Relaxed surfaces of Sr2Th4H13 (Pmm2)

Miller indices refer to the conventional cell with roughly a = 3.9 Å, b = 5.6 Å, c = 11.8 Å. A slab's termination, or an adsorbate's site, needn't be the most stable one. Unless it was free, the lattice is the bulk crystal's, which may come from another functional.

A (110) slab (52 H, 8 Sr and 16 Th atoms), relaxed in r2SCAN with the first 31 atoms held:
76
Lattice="6.8022 0 0 0 11.7733 0 0 0 27.6186" pbc="T T F"
H 4.558 3.832 11.73
H 1.223 1.976 11.776
H 4.609 7.916 11.765
H 1.202 9.736 11.761
H 4.774 0.011 11.879
H 1.375 5.886 11.881
Th 5.794 1.977 12.586
Th 2.393 3.91 12.586
Sr 5.794 5.879 12.586
Th 2.393 7.861 12.586
Th 5.794 9.805 12.586
Sr 2.393 11.766 12.586
H 0.012 0.011 13.292
H 3.411 5.886 13.291
H 3.563 1.976 13.396
H 0.227 3.832 13.441
H 0.177 7.916 13.406
H 3.584 9.736 13.41
H 4.691 3.789 14.177
H 2.354 3.832 14.914
H 2.404 7.916 14.949
H 5.799 9.736 14.945
H 5.82 1.976 14.959
H 2.569 0.011 15.063
H 5.972 5.886 15.064
Th 3.589 1.977 15.769
Th 0.188 3.91 15.769
Sr 3.589 5.879 15.769
Th 0.188 7.861 15.769
Th 3.589 9.805 15.769
Sr 0.188 11.766 15.769
H 2.41 3.775 8.326
H 6.603 3.659 8.453
H 0.277 0.035 8.597
H 3.675 5.922 8.605
H 6.769 7.967 8.614
H 3.365 9.669 8.594
H 3.443 1.921 8.719
Sr 1.224 5.832 9.287
Sr 4.641 11.726 9.386
Th 1.226 2.046 9.482
Th 4.505 3.88 9.461
Th 4.577 7.873 9.506
Th 1.189 9.778 9.493
H 2.265 0.019 10.037
H 5.64 5.867 10.033
H 5.728 1.931 10.168
H 2.333 7.866 10.206
H 5.776 9.74 10.226
H 2.349 3.881 10.366
H 6.669 3.736 10.804
H 4.607 0.013 16.542
H 1.204 5.888 16.529
H 1.34 1.944 16.561
H 4.776 7.906 16.614
H 1.381 9.742 16.617
H 4.8 3.843 16.667
H 2.281 3.732 17.309
H 3.683 1.998 18.15
H 0.194 3.891 18.145
H 0.243 7.894 18.144
H 3.638 9.764 18.145
H 0.33 0.016 18.317
H 3.744 5.874 18.294
Th 1.423 2.037 18.826
Th 4.86 3.896 18.906
Th 4.819 7.884 18.87
Th 1.414 9.785 18.872
Sr 4.767 -0.001 19.029
Sr 1.373 5.884 19.021
H 2.317 0.026 19.772
H 6.067 2.085 19.759
H 2.669 3.774 19.816
H 5.754 5.9 19.792
H 2.634 7.979 19.756
H 6.033 9.686 19.763

A (013) slab (52 H, 8 Sr and 16 Th atoms), relaxed in r2SCAN with the first 31 atoms held:
76
Lattice="3.8726 0 0 0 20.4954 0 0 0 27.8762" pbc="T T F"
H 0 2.21 11.844
H 1.936 5.895 11.921
H 1.936 12.453 11.855
H 0 16.089 11.903
H 0 9.185 11.961
H 1.936 19.417 12.016
Th 0 0.062 12.749
Sr 1.936 3.489 12.733
Th 0 6.909 12.727
Sr 0 13.737 12.733
Th 1.936 17.152 12.734
Th 1.936 10.308 12.751
H 1.936 8.012 13.407
H 0 11.433 13.539
H 0 18.295 13.452
H 1.936 1.139 13.572
H 0 4.76 13.633
H 1.936 14.999 13.641
H 0 9.267 14.235
H 0 0.171 15.116
H 0 6.787 15.056
H 1.936 10.472 15.133
H 1.936 17.031 15.067
H 1.936 3.499 15.228
H 0 13.762 15.174
Th 1.936 1.234 15.946
Sr 1.936 8.067 15.945
Th 0 11.487 15.939
Sr 0 18.314 15.946
Th 0 4.64 15.961
Th 1.936 14.886 15.964
H 0 0.413 8.305
H 1.936 7.757 8.623
H 0 17.973 8.596
H 0 4.668 8.664
H 0 11.562 8.704
H 1.936 14.877 8.801
H 1.936 1.452 8.862
Sr 1.936 19.508 9.266
Th 0 2.289 9.54
Sr 0 9.129 9.491
Th 1.936 12.614 9.603
Th 1.936 5.665 9.652
Th 0 15.947 9.655
H 1.936 3.412 10.24
H 0 6.838 10.262
H 0 13.697 10.287
H 1.936 17.09 10.334
H 1.936 10.413 10.369
H 0 0.196 10.489
H 0 4.734 10.941
H 0 2.373 16.711
H 1.936 12.588 16.66
H 1.936 5.739 16.803
H 0 16.028 16.79
H 0 9.324 16.884
H 1.936 19.56 16.893
H 0 13.835 17.48
H 1.936 1.115 18.349
H 0 4.769 18.348
H 0 11.373 18.33
H 1.936 8.1 18.397
H 1.936 15.06 18.369
H 0 18.333 18.408
Th 1.936 5.871 19.067
Th 0 9.177 19.118
Th 0 16.115 19.073
Th 1.936 19.398 19.131
Sr 0 2.424 19.198
Sr 1.936 12.662 19.178
H 0 6.926 19.92
H 1.936 17.147 19.929
H 1.936 10.257 19.994
H 0 20.489 20.012
H 1.936 3.771 20.096
H 0 14.001 20.097

A (001) slab (13 H, 2 Sr and 4 Th atoms), relaxed in r2SCAN with the first 6 atoms held:
19
Lattice="3.8726 0 0 0 5.5922 0 0 0 25.424" pbc="T T F"
H 0 1.449 11.667
Th 1.936 2.796 11.736
H 0 4.144 11.667
Sr 0 0 13.697
H 1.936 1.555 13.715
H 1.936 4.037 13.715
H 0 1.322 7.851
Sr 1.936 2.796 7.879
H 0 4.27 7.851
Th 0 0 9.771
H 1.936 1.345 9.814
H 1.936 4.247 9.814
H 0 1.383 15.666
Th 1.936 2.796 15.735
H 0 4.209 15.666
H 0 2.796 17.354
Th 0 0 17.457
H 1.936 1.222 17.496
H 1.936 4.37 17.496

A (012) slab (39 H, 6 Sr and 12 Th atoms), relaxed in r2SCAN with the first 20 atoms held:
57
Lattice="3.8726 0 0 0 16.2389 0 0 0 28.4609" pbc="T T F"
Sr 1.936 1.515 12.184
H 1.936 15.284 12.542
H 0 7.251 12.555
Th 0 4.869 12.855
H 1.936 10.476 13.097
H 0 2.583 13.319
Th 1.936 8.196 13.551
H 1.936 5.815 13.74
H 0 14.03 13.864
Sr 0 11.56 14.212
H 0 9.142 14.546
H 1.936 1.031 14.632
H 0 6.882 14.8
Th 1.936 14.908 14.888
H 0 4.289 15.114
H 1.936 12.618 15.352
Th 0 2.004 15.577
H 0 15.886 15.818
H 1.936 7.885 15.919
Sr 1.936 5.367 16.239
H 1.936 0.402 7.762
H 0 3.496 8.336
Th 0 0.989 8.823
H 1.936 6.463 8.977
H 0 15.079 9.343
Th 1.936 4.204 9.564
H 1.936 1.866 9.705
H 0 10.193 9.839
Sr 0 7.643 10.113
H 0 2.84 10.415
H 0 5.201 10.441
H 1.936 13.349 10.577
Th 1.936 11.039 10.932
H 0 0.451 11.01
H 1.936 8.725 11.232
Th 0 14.376 11.466
H 1.936 3.961 11.822
H 0 12.045 11.757
H 0 11.075 16.55
H 1.936 2.914 16.618
Th 0 8.733 16.913
H 1.936 14.313 17.211
H 0 6.408 17.401
Th 1.936 11.998 17.542
H 1.936 9.629 17.788
H 0 1.644 17.934
Sr 0 15.411 18.309
H 0 12.939 18.425
H 1.936 4.898 18.645
H 0 10.464 18.684
Th 1.936 2.582 18.855
H 0 8.094 19.173
H 1.936 0.331 19.435
Th 0 5.827 19.563
H 0 3.444 19.917
Sr 1.936 9.115 20.232
H 1.936 6.644 20.567

A (110) slab (104 H, 16 Sr and 32 Th atoms), relaxed in r2SCAN:
152
Lattice="11.7733 0 0 0 13.6044 0 0 0 28.355" pbc="T T F"
H 3.631 6.992 8.34
H 3.786 11.232 8.335
H 3.665 0.217 8.452
H 7.969 0.065 8.609
H 5.87 3.195 8.623
H 2.108 3.502 8.641
H 9.679 3.469 8.603
H 0.007 6.585 8.606
H 7.984 6.882 8.614
H 5.935 9.957 8.589
H 9.673 10.284 8.583
H 0.057 13.358 8.587
H 1.927 10.197 8.707
Sr 11.769 2.21 9.333
Sr 5.868 5.643 9.311
Sr 5.831 12.39 9.289
Sr 11.723 9.008 9.359
Th 3.882 9.108 9.415
Th 3.898 2.265 9.543
Th 7.873 2.257 9.491
Th 9.768 5.644 9.501
Th 2.031 5.705 9.533
Th 7.885 9.066 9.504
Th 2.062 12.397 9.487
Th 9.788 12.459 9.484
H 5.894 1.158 10.046
H 0.017 4.573 10.025
H 5.879 8.013 10.016
H 0.023 11.371 10.038
H 1.929 1.091 10.176
H 9.763 1.082 10.207
H 7.868 4.489 10.216
H 9.747 7.86 10.244
H 1.937 7.967 10.182
H 7.878 11.306 10.208
H 3.885 4.493 10.262
H 3.875 11.23 10.411
H 3.781 6.957 10.595
H 3.758 0.143 10.747
H 7.922 2.209 11.746
H 3.845 9.06 11.658
H 9.732 12.421 11.74
H 0.013 2.05 11.803
H 3.853 2.238 11.785
H 5.86 5.458 11.807
H 2.062 5.642 11.788
H 9.73 5.604 11.757
H 11.766 8.856 11.826
H 7.917 9.013 11.759
H 5.861 12.229 11.811
H 2.033 12.386 11.758
Th 1.951 1.015 12.585
Sr 5.911 0.987 12.579
Th 9.836 1.026 12.584
Sr 0.009 4.411 12.584
Th 3.936 4.406 12.641
Th 7.829 4.424 12.597
Sr 5.891 7.819 12.566
Th 9.818 7.82 12.608
Th 1.953 7.873 12.604
Th 7.847 11.229 12.595
Sr 11.754 11.219 12.586
Th 3.928 11.17 12.66
H 5.89 3.365 13.325
H 0.015 6.801 13.3
H 5.915 10.178 13.314
H 0.006 13.592 13.296
H 2.014 3.231 13.41
H 9.719 3.242 13.395
H 3.827 6.626 13.355
H 7.921 6.638 13.405
H 9.718 10.031 13.417
H 1.95 10.077 13.42
H 3.834 13.397 13.351
H 7.949 13.442 13.403
H 3.816 9.021 14.017
H 3.816 2.002 14.338
H 1.95 0.947 14.935
H 9.718 0.992 14.938
H 7.921 4.386 14.95
H 2.014 7.793 14.945
H 5.915 0.846 15.041
H 3.827 4.397 15
H 5.89 7.659 15.03
H 9.719 7.782 14.96
H 3.834 11.231 15.004
H 7.949 11.187 14.952
H 0.015 4.223 15.055
H 0.006 11.036 15.059
Th 9.818 3.204 15.747
Th 3.936 6.618 15.714
Th 3.928 13.458 15.695
Th 1.953 3.15 15.751
Sr 5.891 3.205 15.789
Sr 0.009 6.613 15.771
Th 7.829 6.599 15.758
Th 1.951 10.009 15.77
Sr 5.911 10.037 15.776
Th 9.836 9.998 15.771
Th 7.847 13.399 15.76
Sr 11.754 13.409 15.769
H 11.766 2.168 16.529
H 5.86 5.565 16.547
H 5.861 12.4 16.544
H 7.917 2.011 16.596
H 2.062 5.382 16.567
H 9.73 5.42 16.598
H 3.853 8.786 16.57
H 7.922 8.814 16.609
H 0.013 8.973 16.552
H 2.033 12.242 16.597
H 9.732 12.207 16.615
H 3.845 1.964 16.697
H 3.758 10.88 17.608
H 3.781 4.067 17.76
H 3.875 13.398 17.944
H 9.747 3.164 18.111
H 3.885 6.531 18.093
H 7.868 6.535 18.139
H 9.763 9.942 18.148
H 7.878 13.322 18.147
H 1.937 3.057 18.173
H 1.929 9.933 18.179
H 5.879 3.01 18.339
H 0.017 6.451 18.33
H 5.894 9.866 18.309
H 0.023 13.257 18.317
Th 2.031 5.319 18.822
Th 3.898 8.758 18.812
Th 3.882 1.916 18.94
Th 7.885 1.958 18.851
Th 9.768 5.38 18.854
Th 7.873 8.767 18.864
Th 2.062 12.231 18.868
Th 9.788 12.169 18.871
Sr 11.723 2.015 18.996
Sr 5.868 5.381 19.044
Sr 11.769 8.814 19.022
Sr 5.831 12.239 19.066
H 1.927 0.827 19.648
H 7.984 4.142 19.741
H 0.007 4.439 19.749
H 2.108 7.522 19.714
H 5.87 7.829 19.732
H 7.969 10.959 19.746
H 9.673 0.739 19.772
H 5.935 1.067 19.766
H 9.679 7.555 19.752
H 0.057 11.27 19.768
H 3.665 10.806 19.902
H 3.631 4.031 20.015
H 3.786 13.397 20.02
